Relaxed structures from a DFT study of amorphous W36Si24N40; melt-quenched

They can include metastable forms, forms that only their symmetry keeps from distorting, and reference structures, such as a clean host or a free molecule. Many lattices were held, and may come from another functional. Learned potentials proposed many of the starting structures, and made any amorphous part.

A cell of the glass (56 N, 34 Si and 50 W atoms), relaxed in PBEsol with its volume free:
140
Lattice="12.1148 0 0 0 12.1148 0 0 0 12.1148" pbc="T T T"
W 6.106 2.129 0.193
W 8.633 8.908 0.271
N 5.149 3.861 0.355
N 10.31 4.213 0.359
W 4.192 0.353 0.501
N 10.185 9.97 0.504
W 6.446 5.363 0.717
W 6.841 11.212 0.683
N 2.72 4.514 0.844
Si 9.512 11.516 0.842
N 4.241 8.683 0.895
Si 2.905 2.802 1.034
Si 11.791 9.604 1.047
W 11.615 2.741 1.158
N 7.626 3.217 1.205
W 0.58 11.943 1.322
Si 3.677 7.077 1.452
N 1.825 6.984 1.573
W 8.169 1.251 1.861
Si 10.746 5.063 1.921
N 6.506 6.862 1.93
N 8.789 8.06 1.864
N 9.963 2.091 2.003
N 1.403 2.781 1.973
W 1.197 4.858 2.012
Si 4.779 9.872 2.047
N 3.774 1.717 2.087
N 11.543 8.35 2.28
N 6.527 9.811 2.298
N 4.241 11.501 2.291
N 1.611 10.805 2.557
W 5.609 0.924 2.701
W 10.668 0.41 2.91
W 2.651 0.336 3.106
W 7 3.468 3.133
N 4.065 6.602 3.145
W 0.473 7.08 3.282
W 7.298 8.137 3.34
Si 8.744 5.297 3.359
W 9.95 7.576 3.376
N 3.93 9.265 3.406
W 0.459 2.05 3.537
W 6.016 5.858 3.563
Si 2.342 9.809 3.728
W 7.397 11.031 3.651
W 10.01 3.075 3.812
N 1.666 5.071 3.921
Si 3.24 5.593 4.312
N 9.364 11.492 4.32
Si 8.555 1.078 4.423
N 1.537 8.401 4.351
N 11.302 6.467 4.54
N 2.25 1.716 4.611
N 4.871 0.968 4.697
W 4.586 7.995 4.673
N 11.8 0.514 4.755
Si 4.845 3.953 4.834
N 2.841 11.187 4.758
N 11.634 3.262 4.968
Si 6.25 1.999 5.071
Si 9.046 8.908 5.227
N 6.364 11.09 5.231
Si 7.411 4.937 5.516
W 1.403 3.544 5.625
W 9.861 5.693 5.566
N 3.527 6.594 5.714
N 0.554 10.472 5.775
W 10.784 11.166 5.813
W 1.458 0.159 5.88
W 4.526 11.475 5.875
Si 1.282 8.894 6.019
W 6.621 9.164 5.954
W 3.66 2.005 6.151
W 8.343 2.712 6.247
N 4.498 9.541 6.316
W 11.134 1.697 6.418
N 1.061 5.171 6.542
W 5.396 6.087 6.521
Si 7.945 7.017 6.752
N 0.105 8.114 6.983
W 5.94 3.47 7.157
Si 3.477 4.24 7.214
W 3.463 8.053 7.165
N 10.741 5.355 7.271
Si 8.927 0.483 7.352
W 8.778 9.951 7.505
Si 1.151 2.101 7.633
Si 10.132 3.788 7.654
W 0.293 6.304 7.719
N 10.867 10.42 7.698
Si 5.367 0.783 7.766
N 6.841 9.945 7.937
W 2.886 0.169 8.283
N 4.86 6.953 8.277
N 2.224 6.871 8.413
Si 11.867 9.123 8.402
Si 11.66 11.97 8.416
N 8.375 6.775 8.506
Si 2.298 9.852 8.496
W 4.914 10.232 8.466
N 6.799 4.25 8.944
W 7.216 2.199 9.121
W 4.957 5.156 9.15
Si 9.372 8.076 9.084
N 1.916 1.873 9.188
W 3.947 2.547 9.174
N 11.137 7.683 9.169
W 9.853 1.684 9.295
N 10.435 3.729 9.396
N 0.583 5.085 9.363
Si 2.167 5.628 9.66
W 3.771 7.795 9.748
Si 9.83 11.124 9.795
W 7.504 5.764 9.885
W 7.276 10.463 9.882
N 3.296 4.356 10.103
W 5.574 0.261 10.249
W 0.753 10.547 10.283
N 5.567 2.352 10.374
Si 3.23 11.152 10.511
N 8.478 2.567 10.707
W 11.56 4.34 10.751
Si 1.487 1.65 10.857
Si 5.797 7.1 10.946
Si 11.123 7.603 10.917
N 9.381 7.866 10.895
N 2.469 6.71 11.042
W 8.323 0.534 11.115
N 0.458 0.261 11.284
N 0.549 2.99 11.39
W 4.94 9.617 11.361
Si 10.918 0.999 11.545
N 8.017 5.175 11.613
N 11.851 6.224 11.642
N 0.252 8.706 11.645
N 6.925 9.42 11.565
N 2.948 1.803 11.714
W 4.11 5.384 11.767
Si 8.73 3.678 12.025
Si 1.163 7.161 12.078

A cell of the glass (56 N, 34 Si and 50 W atoms), relaxed in PBEsol with its volume free:
140
Lattice="12.0403 0 0 0 12.0403 0 0 0 12.0403" pbc="T T T"
N 7.509 4.607 0.146
W 3.925 6.365 0.137
N 9.194 10.419 0.098
N 5.06 2.981 0.245
W 9.949 8.543 0.346
N 4.095 10.044 0.527
Si 8.219 6.053 0.792
Si 7.628 10.036 0.814
Si 10.15 2.057 0.912
N 11.646 1.142 0.986
Si 2.005 4.582 0.996
W 10.86 11.297 1.039
N 9.18 0.624 1.101
Si 0.735 2.491 1.134
N 9.929 6.295 1.212
N 0.985 7.811 1.218
W 2.81 8.811 1.408
Si 1.575 11.071 1.468
W 11.16 4.503 1.556
N 6.791 11.28 1.622
N 8.458 8.892 1.889
W 5.22 2.311 2.047
N 9.615 3.315 2.001
N 3.926 7.096 1.974
N 4.618 0.484 2.214
N 7.212 6.175 2.178
Si 7.914 0.317 2.251
W 4.963 10.577 2.255
W 2.743 1.265 2.397
W 11.984 9.118 2.387
N 7.149 1.843 2.578
N 6.036 9 2.704
W 10.673 6.928 2.874
Si 9.615 9.756 2.978
N 5.094 3.922 3.126
Si 8.402 2.901 3.219
N 11.85 5.408 3.243
W 1.119 3.777 3.28
Si 6.403 5.105 3.305
W 7.343 7.823 3.367
W 4.465 8.07 3.496
Si 0.096 11.412 3.493
N 8.835 11.403 3.452
W 2.53 10.304 3.706
N 7.581 4.119 4.124
N 9.317 7.269 4.069
W 3.57 3.116 4.229
N 2.495 4.819 4.368
N 5.937 6.394 4.353
N 9.157 2.068 4.532
Si 0.621 1.797 4.637
Si 3.024 0.397 4.673
Si 0.436 8.625 4.743
Si 5.154 10.922 4.787
W 10.256 0.281 4.853
Si 11.493 4.862 4.952
W 8.224 10.3 5.045
N 1.026 7.065 5.095
Si 2.524 6.314 5.228
N 7.337 8.459 5.215
N 3.646 7.622 5.33
N 1.627 9.709 5.596
N 4.503 2.529 5.903
W 10.443 2.801 5.869
Si 3.578 9.357 5.884
Si 5.385 1.011 6.008
W 7.689 3.343 5.994
Si 6.342 6.017 6.008
N 11.146 8.532 5.99
W 0.917 11.633 5.981
W 9.137 7.862 6.07
W 1.479 4.032 6.194
N 7.032 1.529 6.285
N 8.097 6.072 6.347
Si 10.482 10.162 6.278
Si 8.255 0.296 6.544
Si 9.678 5.197 6.474
W 6.168 9.234 6.611
W 2.716 1.647 6.691
N 6.094 4.418 6.727
W 11.835 6.622 6.664
N 2.992 5.512 6.805
N 7.447 10.827 6.958
N 5.775 7.204 7.124
N 4.447 0.471 7.35
Si 0.318 1.976 7.277
W 4.111 3.87 7.393
W 10.538 0.416 7.546
W 3.767 7.43 7.563
N 1.467 7.621 7.643
W 1.793 9.626 7.692
N 10.045 10.483 8.005
Si 3.71 11.086 8.011
Si 9.172 2.728 8.124
W 11.428 4.259 8.11
W 7.603 6.942 8.245
N 9.332 8.032 8.181
W 1.809 5.781 8.528
W 8.125 9.644 8.477
N 5.398 2.655 8.664
N 11.752 6.208 8.701
W 1.406 0.2 8.773
W 6.62 4.236 8.839
Si 5.212 9.51 8.905
W 1.748 3.041 9.039
Si 9.11 4.987 9.031
N 9.444 1.212 9.074
W 3.944 1.349 9.148
Si 4.541 5.824 9.392
W 11.508 10.629 9.407
W 0.473 7.935 9.463
N 6.326 6.111 9.662
W 11.271 1.781 9.833
N 8.165 10.971 9.831
N 12 3.631 10.044
W 9.647 7.283 10.112
W 3.304 8.226 10.063
Si 2.016 10.309 10.201
N 2.268 1.4 10.291
N 10.913 8.89 10.42
W 5.829 2.209 10.592
N 9.816 5.307 10.647
W 6.722 7.988 10.569
N 4.937 0.288 10.729
Si 2.7 4.679 10.699
W 8.975 0.187 10.925
W 8.216 3.4 10.869
N 11.002 11.819 10.931
N 7.544 1.504 11.049
Si 11.548 4.934 11.175
N 4.924 7.614 11.179
Si 5.066 10.634 11.195
N 9.935 2.382 11.283
W 0.882 0.289 11.473
N 6.532 9.696 11.6
Si 5.789 4.593 11.658
W 1.385 6.692 11.691
N 8.246 7.393 11.664
W 3.019 2.46 11.839
W 0.421 9.304 11.806

A cell of the glass (56 N, 34 Si and 50 W atoms), relaxed in PBEsol with its volume free:
140
Lattice="12.0509 0 0 0 12.0509 0 0 0 12.0509" pbc="T T T"
N 9.239 3.907 0.049
Si 10.049 5.425 0.114
N 1.757 0.454 0.319
N 7.004 5.657 0.491
W 5.102 6.829 0.484
W 7.972 11.827 0.476
N 10.353 8.661 0.637
W 5.311 0.293 0.884
N 11.139 1.621 0.913
W 2.538 7.988 0.862
W 9.238 2.19 0.979
Si 5.064 2.963 1.028
Si 6.811 8.6 1.048
W 2.562 10.774 1.092
N 3.418 3.435 1.51
W 2.888 5.442 1.632
Si 1.641 3.164 1.721
N 10.296 6.04 1.722
W 11.616 7.747 1.859
W 6.619 4.813 2.049
W 9.022 9.418 2.001
W 0.144 5.175 2.175
Si 0.185 10.273 2.187
Si 6.946 1.365 2.33
N 7.635 3.047 2.26
N 4.863 5.762 2.309
N 1.471 6.857 2.285
N 2.691 9.142 2.433
W 4.696 9.587 2.434
W 1.56 0.84 2.509
Si 6.853 10.969 2.703
W 9.195 0.062 2.826
N 10.573 10.678 2.788
W 11.24 1.963 2.945
Si 3.905 11.907 3.021
W 3.496 2.576 3.403
N 11.424 3.865 3.497
N 7.663 5.748 3.53
W 9.539 6.516 3.486
Si 8.748 2.537 3.603
Si 4.44 6.507 3.839
N 8.927 8.307 3.806
Si 2.155 6.745 3.901
N 4.926 8.193 4.042
W 6.946 8.78 3.954
W 2.004 10.121 4.056
N 0.973 5.558 4.339
Si 11.725 8.811 4.256
N 4.265 0.899 4.375
W 1.246 3.442 4.394
W 11.816 11.554 4.454
W 9.517 10.081 4.678
W 7.757 0.175 4.924
N 2.251 8.165 4.927
N 5.235 5.565 5.029
Si 6.917 5.974 5.141
W 2.334 0.525 5.185
Si 9.966 1.136 5.218
N 3.249 3.595 5.216
N 10.207 5.734 5.187
W 10.44 3.632 5.259
N 7.443 10.201 5.26
N 5.888 2.834 5.428
Si 11.924 6.019 5.578
N 7.096 7.577 5.715
N 11.77 7.757 5.731
W 3.94 9.108 5.676
Si 5.063 1.386 5.818
Si 4.82 4.12 5.846
W 7.96 2.872 5.938
N 2.863 10.775 5.938
W 0.188 1.651 6.182
N 7.496 4.822 6.28
N 6.119 0.329 6.593
N 9.856 9.464 6.628
N 3.604 1.393 6.793
W 1.562 7.942 6.838
W 2.258 2.894 6.898
W 0.818 10.685 6.876
N 5.447 9.543 6.985
W 10.349 11.572 7.013
W 9.216 5.399 7.124
N 0.887 6.054 7.102
W 8.077 10.092 7.117
N 10.791 4.269 7.24
Si 10.839 8.202 7.196
Si 6.337 7.952 7.256
N 5.138 4.227 7.596
Si 0.382 4.395 7.709
Si 3.781 7.588 7.747
Si 5.594 11.134 7.689
W 7.819 1.065 7.816
W 10.068 2.409 7.801
N 0.176 8.924 7.912
W 2.482 0.216 8.027
W 7.144 4.139 8.278
N 10.144 7.037 8.272
N 7.605 8.545 8.357
N 9.615 0.512 8.638
N 7.089 11.212 8.61
W 5.368 6.127 8.673
N 4.216 11.399 8.684
W 2.328 5.717 8.768
N 2.744 3.513 8.918
Si 4.391 3.934 9.184
Si 0.402 11.596 9.237
N 6.897 2.054 9.261
W 8.312 6.551 9.344
N 0.411 4.913 9.399
W 1.359 9.285 9.452
Si 3.733 9.934 9.494
Si 1.967 2.038 9.564
N 10.408 3.118 9.75
Si 10.839 7.554 10.026
N 7.743 4.763 10.099
W 6.63 8.18 10.231
Si 7.192 10.512 10.207
Si 9.809 0.058 10.294
W 3.65 7.675 10.332
W 8.61 2.991 10.373
Si 11.826 3.796 10.55
N 11.487 0.12 10.603
Si 5.787 2.188 10.626
N 5.447 6.567 10.582
N 0.86 2.492 10.837
N 8.888 10.703 10.755
W 3.094 11.963 10.827
W 1.062 6.315 10.869
N 9.587 6.625 10.973
N 4.566 1.085 11.093
W 5.91 4.509 11.119
N 1.783 8.179 11.076
N 8.868 1.137 11.29
Si 3.354 5.261 11.312
W 8.931 8.712 11.353
N 6.278 11.113 11.598
Si 0.254 1.136 11.772
W 4.767 9.755 11.826
N 11.729 4.912 11.918
Si 0.644 9.532 11.95
